Relaxed surfaces of BaTe (Pm-3m)

Miller indices refer to the conventional cell with roughly a = 4.2 Å. A slab's termination, or an adsorbate's site, needn't be the most stable one. Unless it was free, the lattice is the bulk crystal's, which may come from another functional.

A (211) slab (18 Ba and 18 Te atoms), relaxed in r2SCAN+rVV10 with the first 16 atoms held:
36
Lattice="7.2931 0 0 0 11.9095 0 0 0 31.2709" pbc="T T F"
Te 1.216 2.977 13.057
Ba 4.862 2.977 13.057
Te 1.216 8.932 13.057
Ba 4.862 8.932 13.057
Ba 2.431 0 14.776
Te 6.078 0 14.776
Ba 2.431 5.955 14.776
Te 6.078 5.955 14.776
Ba 0 2.977 16.495
Te 3.647 2.977 16.495
Ba 0 8.932 16.495
Te 3.647 8.932 16.495
Te 1.216 0 18.214
Ba 4.862 0 18.214
Te 1.216 5.955 18.214
Ba 4.862 5.955 18.214
Te 2.461 0 7.37
Ba 6.149 0 7.507
Ba 2.758 2.684 9.522
Te 6.405 2.799 9.462
Te 6.408 9.111 9.465
Ba 2.76 9.226 9.52
Te 3.54 5.956 11.121
Ba 7.168 5.952 11.189
Ba 0.008 0.003 11.524
Te 3.681 -0.001 11.475
Ba 2.423 2.975 19.747
Te 6.043 2.978 19.796
Ba 2.556 8.935 20.081
Te 6.184 8.931 20.15
Ba 6.966 0.294 21.749
Te 3.319 0.178 21.809
Ba 6.964 5.661 21.751
Te 3.316 5.776 21.806
Ba 3.575 2.977 23.764
Te 7.264 2.977 23.901

A (211) slab (9 Ba and 9 Te atoms), relaxed in r2SCAN+rVV10:
18
Lattice="5.9548 0 0 0 7.2931 0 0 0 29.552" pbc="T T F"
Te 0 6.389 7.874
Ba 0 2.719 8.07
Te 2.977 3.478 9.541
Ba 2.977 7.046 9.531
Te 0 1.268 11.387
Ba 0 4.933 11.409
Ba 2.977 2.396 13.008
Te 2.977 6.048 13.029
Ba 0 0 14.776
Te 0 3.647 14.776
Te 2.977 1.245 16.523
Ba 2.977 4.897 16.544
Ba 0 2.36 18.143
Te 0 6.025 18.165
Ba 2.977 0.247 20.021
Te 2.977 3.815 20.011
Ba 0 4.575 21.482
Te 0 0.904 21.678

A (321) slab (14 Ba and 14 Te atoms), relaxed in r2SCAN+rVV10:
28
Lattice="7.2931 0 0 2.431 9.0961 0 0 0 30.4295" pbc="T T F"
Te 9.003 8.451 7.802
Ba 5.374 8.395 8.007
Te 6.145 5.22 8.995
Ba 2.457 5.334 9.125
Ba 7.039 1.921 10.028
Te 3.447 1.977 10.04
Te 3.719 7.764 11.343
Ba 7.349 7.737 11.406
Ba 4.862 4.552 12.374
Te 8.497 4.557 12.398
Ba 2.392 1.317 13.466
Te 6.057 1.302 13.481
Ba 2.481 7.123 14.696
Te 6.102 7.155 14.699
Te 3.622 3.89 15.731
Ba 7.243 3.922 15.733
Te 1.236 0.647 16.948
Ba 4.901 0.632 16.964
Te 8.52 6.488 18.032
Ba 4.863 6.493 18.055
Ba 2.375 3.308 19.024
Te 6.005 3.282 19.086
Ba 0.255 0.028 20.402
Te 6.277 9.068 20.39
Ba 7.267 5.711 21.305
Te 3.579 5.825 21.435
Ba 4.35 2.651 22.423
Te 0.721 2.594 22.628

A (221) slab (22 Ba and 22 Te atoms), relaxed in r2SCAN+rVV10:
44
Lattice="9.4153 0 0 -3.7661 11.2984 0 0 0 31.2391" pbc="T T F"
Ba 0.061 0.001 8.239
Te 0.83 3.256 8.527
Te -1.119 9.183 8.579
Ba 1.419 6.686 9.188
Ba 3.746 1.277 9.422
Te 2.872 10.339 9.742
Te 4.625 4.678 9.934
Ba 7.557 2.833 10.736
Ba 5.734 7.874 10.689
Te 0.96 0.342 11.51
Te -0.903 5.989 11.568
Ba 1.918 3.768 12.137
Ba -0.021 9.42 12.067
Te 2.807 7.248 12.713
Te 4.748 1.542 12.765
Ba 3.79 10.669 13.337
Ba 5.616 5.01 13.592
Te 8.462 2.828 14.215
Te 6.568 8.463 14.214
Ba 1.88 0.559 14.969
Ba -0.018 6.34 14.961
Te 2.825 4.08 15.62
Te 0.942 9.729 15.62
Ba 5.667 1.819 16.279
Ba 3.769 7.601 16.27
Te 6.602 5.332 17.024
Te 4.73 10.996 17.025
Ba 0.033 3.15 17.647
Ba -1.907 8.789 17.902
Te 2.842 0.912 18.526
Te 0.901 6.618 18.474
Ba 3.731 4.391 19.102
Ba 1.904 10.038 19.172
Te 6.552 2.171 19.671
Te 4.689 7.818 19.729
Ba -0.085 0.286 20.55
Ba 7.508 5.327 20.503
Te 1.025 3.482 21.305
Te -0.989 9.12 21.497
Ba 1.904 6.883 21.817
Ba 4.23 1.474 22.051
Te 4.819 4.904 22.712
Te 3.002 10.275 22.661
Ba 5.588 8.159 23

A (111) slab (12 Ba and 12 Te atoms), relaxed in r2SCAN+rVV10 with the first 10 atoms held:
24
Lattice="5.9548 0 0 0 10.314 0 0 0 30.3862" pbc="T T F"
Ba 0 3.438 12.762
Ba 2.977 8.595 12.762
Te 2.977 1.719 13.978
Te 0 6.876 13.978
Ba 0 0 15.193
Ba 2.977 5.157 15.193
Te 0 3.438 16.409
Te 2.977 8.595 16.409
Ba 2.977 1.719 17.624
Ba 0 6.876 17.624
Ba 0 0.051 8.229
Te 2.977 8.832 8.831
Te 0 3.287 9.044
Ba 0 6.596 10.195
Ba 2.977 1.984 10.432
Te 2.977 5.247 11.593
Te 0 10.236 11.59
Te 2.977 5.235 18.796
Te 0 10.224 18.793
Ba 0 3.173 19.954
Ba 2.977 8.875 20.191
Te 2.977 1.87 21.342
Te 0 6.639 21.556
Ba 2.977 5.106 22.157

A (110) slab (5 Ba and 5 Te atoms), relaxed in r2SCAN+rVV10:
10
Lattice="4.2107 0 0 0 5.9548 0 0 0 27.7095" pbc="T T F"
Te 2.105 0 7.886
Ba 0 2.977 8.016
Ba 0 0 10.841
Te 2.105 2.977 10.876
Te 2.105 0 13.855
Ba 0 2.977 13.855
Te 2.105 2.977 16.834
Ba 0 0 16.868
Ba 0 2.977 19.693
Te 2.105 0 19.823

A (100) slab (8 Ba and 8 Te atoms), relaxed in r2SCAN+rVV10:
16
Lattice="5.9548 0 0 0 5.9548 0 0 0 32.6426" pbc="T T F"
Te 2.977 0 8.236
Ba 0 0 9.937
Ba 2.977 2.977 9.937
Te 0 2.977 11.732
Te 2.977 0 12.367
Ba 0 0 14.203
Ba 2.977 2.977 14.203
Te 0 2.977 16.088
Te 2.977 0 16.555
Ba 0 0 18.44
Ba 2.977 2.977 18.44
Te 0 2.977 20.276
Te 2.977 0 20.91
Ba 0 0 22.705
Ba 2.977 2.977 22.705
Te 0 2.977 24.406

A (321) slab (28 Ba and 28 Te atoms), relaxed in r2SCAN+rVV10 with the first 28 atoms held:
56
Lattice="7.2931 0 0 -2.431 18.1921 0 0 0 31.5548" pbc="T T F"
Te 1.216 4.548 12.401
Ba 4.862 4.548 12.401
Ba 0 13.644 12.401
Te 3.647 13.644 12.401
Ba 2.431 1.299 13.527
Te 6.078 1.299 13.527
Te 1.216 10.396 13.527
Ba 4.862 10.396 13.527
Ba 2.431 7.147 14.652
Te 6.078 7.147 14.652
Te 1.216 16.243 14.652
Ba 4.862 16.243 14.652
Ba 0 3.898 15.777
Te 3.647 3.898 15.777
Te -1.216 12.994 15.777
Ba 2.431 12.994 15.777
Te 1.216 0.65 16.903
Ba 4.862 0.65 16.903
Ba 0 9.746 16.903
Te 3.647 9.746 16.903
Te 1.216 6.497 18.028
Ba 4.862 6.497 18.028
Ba 0 15.593 18.028
Te 3.647 15.593 18.028
Ba 2.431 3.249 19.153
Te 6.078 3.249 19.153
Te 1.216 12.345 19.153
Ba 4.862 12.345 19.153
Te 4.237 17.552 7.777
Ba 0.607 17.495 7.944
Te 6.355 5.2 8.989
Te 1.382 14.333 8.977
Ba 5.014 14.428 9.104
Ba 2.681 5.17 9.172
Ba -0.18 1.929 10.053
Te 3.527 1.939 10.058
Te -1.239 11.087 10.136
Ba 2.394 11.141 10.266
Ba -0.324 7.805 11.183
Te 3.383 7.832 11.173
Te -1.12 16.864 11.341
Ba 2.51 16.837 11.367
Te 3.551 0.029 20.214
Ba 7.214 0.056 20.187
Te -0.952 9.061 20.382
Ba 2.755 9.088 20.372
Ba 0.037 5.751 21.289
Te 3.67 5.806 21.419
Te -1.096 14.954 21.497
Ba 2.611 14.964 21.501
Ba -0.25 11.723 22.382
Ba 4.71 2.465 22.451
Te 1.049 2.56 22.578
Te 3.369 11.693 22.566
Ba -0.607 17.59 23.611
Te 3.056 17.533 23.777

A (221) slab (22 Ba and 22 Te atoms), relaxed in r2SCAN+rVV10:
44
Lattice="9.4153 0 0 -3.7661 11.2984 0 0 0 31.2391" pbc="T T F"
Te 0.959 0.295 7.939
Ba 1.825 3.441 8.673
Ba -0.192 9.635 8.727
Te 2.453 7.056 9.11
Te 4.765 1.595 9.281
Ba 3.944 10.745 9.723
Ba 5.54 4.982 10.129
Te -0.934 3.046 10.689
Te 6.644 8.282 10.653
Ba 1.894 0.642 11.475
Ba 0.059 6.299 11.6
Te 2.849 4.05 12.146
Te 0.941 9.759 12.098
Ba 5.694 1.828 12.742
Ba 3.751 7.603 12.714
Te 4.727 10.99 13.378
Te 6.552 5.321 13.568
Ba -0.015 3.138 14.221
Ba -1.907 8.775 14.207
Te 2.827 0.897 14.971
Te 0.941 6.632 14.959
Ba 3.766 4.394 15.62
Ba 1.883 10.043 15.62
Te 6.591 2.155 16.28
Te 4.705 7.891 16.268
Ba 0.024 0.012 17.032
Ba -1.868 5.65 17.018
Te 0.98 3.467 17.671
Te -0.96 9.096 17.861
Ba 3.781 1.185 18.525
Ba 1.838 6.959 18.497
Te 4.683 4.738 19.093
Te 2.825 10.327 19.141
Ba 7.473 2.489 19.639
Ba 5.638 8.146 19.764
Te -0.949 5.742 20.55
Te 0.888 0.505 20.586
Ba 1.993 3.805 21.11
Ba -0.178 9.341 21.516
Te 2.767 7.192 21.958
Te 5.079 1.731 22.13
Ba 3.958 10.451 22.512
Ba 5.707 5.347 22.566
Te 6.573 8.493 23.3

A (111) slab (12 Ba and 12 Te atoms), relaxed in r2SCAN+rVV10:
24
Lattice="5.9548 0 0 0 10.314 0 0 0 30.3862" pbc="T T F"
Te 0 0.06 7.936
Ba 2.977 9.081 8.85
Ba 0 3.186 9.183
Te 0 6.63 10.147
Te 2.977 1.988 10.35
Ba 0 10.208 11.483
Ba 2.977 5.266 11.658
Te 2.977 8.673 12.593
Te 0 3.367 12.862
Ba 2.977 1.734 13.943
Ba 0 6.842 13.949
Te 2.977 5.294 15.192
Te 0 10.177 15.194
Ba 0 3.423 16.443
Ba 2.977 8.629 16.437
Te 2.977 1.79 17.524
Te 0 6.798 17.793
Ba 0 10.205 18.729
Ba 2.977 5.263 18.903
Te 0 3.169 20.036
Te 2.977 8.841 20.239
Ba 2.977 1.971 21.203
Ba 0 6.39 21.537
Te 2.977 5.097 22.45

A (211) slab (24 Ba and 24 Te atoms), relaxed in r2SCAN+rVV10 with the first 12 atoms held:
48
Lattice="7.2931 0 0 0 11.9095 0 0 0 36.4279" pbc="T T F"
Ba 0 2.977 16.495
Te 3.647 2.977 16.495
Ba 0 8.932 16.495
Te 3.647 8.932 16.495
Te 1.216 0 18.214
Ba 4.862 0 18.214
Te 1.216 5.955 18.214
Ba 4.862 5.955 18.214
Ba 2.431 2.977 19.933
Te 6.078 2.977 19.933
Ba 2.431 8.932 19.933
Te 6.078 8.932 19.933
Te 2.522 0 7.344
Ba 6.214 0 7.477
Ba 2.782 2.653 9.526
Te 6.424 2.767 9.463
Te 6.424 9.143 9.464
Ba 2.781 9.257 9.529
Te 3.531 5.955 11.051
Ba 7.149 5.954 11.098
Te 3.669 0.001 11.538
Ba 7.287 0 11.594
Te 1.215 8.89 13.05
Te 1.214 3.02 13.05
Ba 4.845 3.031 13.072
Ba 4.847 8.879 13.072
Ba 2.342 5.956 14.674
Te 6.009 5.955 14.684
Ba 2.464 0 14.854
Te 6.1 0 14.852
Te 3.624 5.955 21.575
Ba 7.26 5.955 21.574
Te 3.715 0 21.743
Ba 0.089 -0.001 21.754
Te 1.217 2.935 23.377
Ba 4.879 2.924 23.356
Te 1.216 8.975 23.378
Ba 4.877 8.985 23.356
Ba 2.437 5.955 24.834
Te 6.055 5.954 24.89
Ba 2.575 0.001 25.33
Te 6.193 0 25.377
Ba 6.942 3.302 26.901
Ba 6.943 8.607 26.899
Te 3.3 3.188 26.965
Te 3.3 8.721 26.964
Ba 3.51 5.955 28.951
Te 7.202 5.955 29.084

A (321) slab (19 Ba and 19 Te atoms), relaxed in r2SCAN+rVV10 with the first 10 atoms held:
38
Lattice="7.2931 0 0 2.431 9.0961 0 0 0 36.0562" pbc="T T F"
Te 3.647 3.898 15.777
Ba 7.293 3.898 15.777
Te 1.216 0.65 16.903
Ba 4.862 0.65 16.903
Ba 4.862 6.497 18.028
Te 8.509 6.497 18.028
Ba 2.431 3.249 19.153
Te 6.078 3.249 19.153
Ba 0 0 20.279
Te 3.647 0 20.279
Te 8.984 8.426 7.806
Ba 5.357 8.378 8.005
Te 6.141 5.209 9.015
Ba 2.46 5.313 9.144
Ba 7.012 1.914 10.008
Te 3.425 1.968 10.017
Te 3.713 7.759 11.344
Ba 7.349 7.727 11.4
Te 1.219 4.549 12.424
Ba 4.875 4.553 12.412
Ba 2.37 1.316 13.432
Te 6.03 1.309 13.457
Ba 2.475 7.136 14.697
Te 6.106 7.147 14.69
Te 3.618 5.847 21.366
Ba 7.25 5.859 21.359
Te 1.263 2.589 22.599
Ba 4.923 2.582 22.624
Ba 4.849 8.442 23.644
Te 8.505 8.445 23.632
Te 6.011 5.235 24.712
Ba 2.376 5.267 24.656
Te 3.868 1.93 26.039
Ba 7.574 1.984 26.048
Ba 7.264 7.681 26.912
Te 3.584 7.785 27.041
Ba 4.367 4.617 28.051
Te 8.033 4.569 28.251

A (211) slab (12 Ba and 12 Te atoms), relaxed in r2SCAN+rVV10 with the first 8 atoms held:
24
Lattice="5.9548 0 0 0 7.2931 0 0 0 34.7089" pbc="T T F"
Ba 0 0 14.776
Te 0 3.647 14.776
Te 2.977 1.216 16.495
Ba 2.977 4.862 16.495
Ba 0 2.431 18.214
Te 0 6.078 18.214
Ba 2.977 0 19.933
Te 2.977 3.647 19.933
Te 0 6.373 7.861
Ba 0 2.701 8.056
Te 2.977 3.451 9.517
Ba 2.977 7.022 9.509
Te 0 1.257 11.385
Ba 0 4.92 11.401
Ba 2.977 2.362 12.987
Te 2.977 6.016 12.999
Te 0 1.277 21.71
Ba 0 4.931 21.722
Ba 2.977 2.373 23.308
Te 2.977 6.036 23.324
Ba 0 0.272 25.2
Te 0 3.842 25.192
Ba 2.977 4.592 26.653
Te 2.977 0.92 26.848

A (321) slab (38 Ba and 38 Te atoms), relaxed in r2SCAN+rVV10 with the first 24 atoms held:
76
Lattice="7.2931 0 0 -2.431 18.1921 0 0 0 37.1816" pbc="T T F"
Ba 0 3.898 15.777
Te 3.647 3.898 15.777
Te -1.216 12.994 15.777
Ba 2.431 12.994 15.777
Te 1.216 0.65 16.903
Ba 4.862 0.65 16.903
Ba 0 9.746 16.903
Te 3.647 9.746 16.903
Te 1.216 6.497 18.028
Ba 4.862 6.497 18.028
Ba 0 15.593 18.028
Te 3.647 15.593 18.028
Ba 2.431 3.249 19.153
Te 6.078 3.249 19.153
Te 1.216 12.345 19.153
Ba 4.862 12.345 19.153
Ba 0 0 20.279
Te 3.647 0 20.279
Te -1.216 9.096 20.279
Ba 2.431 9.096 20.279
Ba 0 5.847 21.404
Te 3.647 5.847 21.404
Te -1.216 14.944 21.404
Ba 2.431 14.944 21.404
Te -1.898 17.95 7.006
Ba 1.748 17.901 7.129
Te 2.045 14.839 8.559
Ba -1.597 14.932 8.603
Te -0.708 5.298 9.024
Ba 2.886 5.282 9.197
Ba 0.349 1.772 9.772
Te 3.993 1.818 9.794
Te -0.997 11.53 9.85
Ba 2.668 11.591 9.987
Ba -0.322 8.213 10.918
Te 3.377 8.175 10.926
Ba 2.444 16.833 11.406
Te -1.186 16.858 11.37
Ba 5.337 4.365 12.231
Te 1.634 4.375 12.28
Ba -0.121 13.609 12.521
Te 3.571 13.655 12.507
Ba 2.493 1.304 13.54
Te 6.155 1.293 13.496
Te 1.109 10.413 13.515
Ba 4.73 10.405 13.559
Ba 2.408 7.07 14.347
Te 6.061 7.094 14.374
Te 1.234 16.26 14.7
Ba 4.879 16.27 14.716
Te 1.197 2.582 22.482
Ba 4.846 2.572 22.466
Te 3.663 11.748 22.808
Ba 0.023 11.771 22.835
Ba 4.994 8.437 23.622
Ba -0.062 17.538 23.641
Te 1.322 8.429 23.667
Te 3.569 17.549 23.685
Ba 2.552 5.233 24.661
Te 6.153 5.187 24.675
Te 0.797 14.466 24.901
Ba 4.387 14.477 24.95
Ba -0.013 2.009 25.776
Te 3.617 1.984 25.812
Ba 2.753 10.629 26.264
Te -0.946 10.667 26.256
Ba -0.237 7.251 27.195
Te 3.428 7.312 27.331
Te -1.562 17.024 27.388
Ba 2.082 17.069 27.409
Ba -0.454 13.56 27.985
Te 3.139 13.544 28.158
Ba 4.029 3.91 28.578
Te 0.386 4.003 28.623
Ba 0.683 0.941 30.053
Te 4.329 0.892 30.176
